Relaxed structures: F-43m GaSb(110) on P212121 GeF2(011)

3 cells of GaSb(110) on 2 of GeF2(011), with [1-10] along [100]; the film is strained by +3.0% and +2.1% in the plane and −1.4% along its normal. The learned potential PET-MAD placed the film on the substrate, for up to three pairs of terminations. DFT then relaxed up to 6 Å on each side of the interface, with the rest of the substrate held and the rest of the film rigid, and the same atoms of each slab alone.

The strained slab of F-43m GaSb(110) alone (33 Ga and 33 Sb atoms), relaxed in r2SCAN+rVV10:
66
Lattice="4.4102 0 0 0 18.8833 0 0 0 35.84" pbc="T T F"
Sb 1.45 4.366 7.047
Sb 1.45 10.659 7.047
Sb 1.45 16.954 7.047
Ga 3.656 5.645 7.801
Ga 3.656 11.939 7.803
Ga 3.656 18.233 7.802
Ga 1.459 2.97 9.325
Ga 1.459 9.264 9.325
Ga 1.459 15.559 9.325
Sb 3.662 1.424 9.419
Sb 3.662 7.718 9.419
Sb 3.662 14.013 9.419
Sb 1.456 4.526 11.52
Ga 3.663 6.079 11.536
Sb 1.456 10.82 11.52
Ga 3.663 12.374 11.537
Sb 1.456 17.115 11.52
Ga 3.663 18.668 11.537
Sb 3.659 1.394 13.66
Ga 1.454 2.94 13.66
Sb 3.659 7.688 13.66
Ga 1.454 9.235 13.66
Sb 3.659 13.983 13.66
Ga 1.454 15.529 13.66
Sb 1.454 4.541 15.79
Ga 3.66 6.088 15.79
Sb 1.454 10.835 15.79
Ga 3.66 12.382 15.79
Sb 1.454 17.13 15.79
Ga 3.66 18.676 15.79
Sb 3.659 1.394 17.92
Ga 1.454 2.94 17.92
Sb 3.659 7.688 17.92
Ga 1.454 9.235 17.92
Sb 3.659 13.983 17.92
Ga 1.454 15.529 17.92
Sb 1.454 4.541 20.05
Ga 3.66 6.088 20.05
Sb 1.454 10.835 20.05
Ga 3.66 12.382 20.05
Sb 1.454 17.13 20.05
Ga 3.66 18.676 20.05
Sb 3.659 1.394 22.18
Ga 1.454 2.94 22.18
Sb 3.659 7.688 22.18
Ga 1.454 9.235 22.18
Sb 3.659 13.983 22.18
Ga 1.454 15.529 22.18
Sb 1.456 4.525 24.32
Ga 3.663 6.08 24.304
Sb 1.456 10.819 24.32
Ga 3.663 12.374 24.304
Sb 1.456 17.114 24.32
Ga 3.663 18.669 24.304
Sb 3.663 1.423 26.422
Sb 3.663 7.718 26.422
Sb 3.663 14.012 26.422
Ga 1.46 2.969 26.515
Ga 1.46 9.263 26.515
Ga 1.46 15.558 26.515
Ga 3.655 5.644 28.039
Ga 3.655 11.938 28.039
Ga 3.655 18.232 28.039
Sb 1.45 4.364 28.794
Sb 1.45 10.659 28.794
Sb 1.45 16.953 28.794
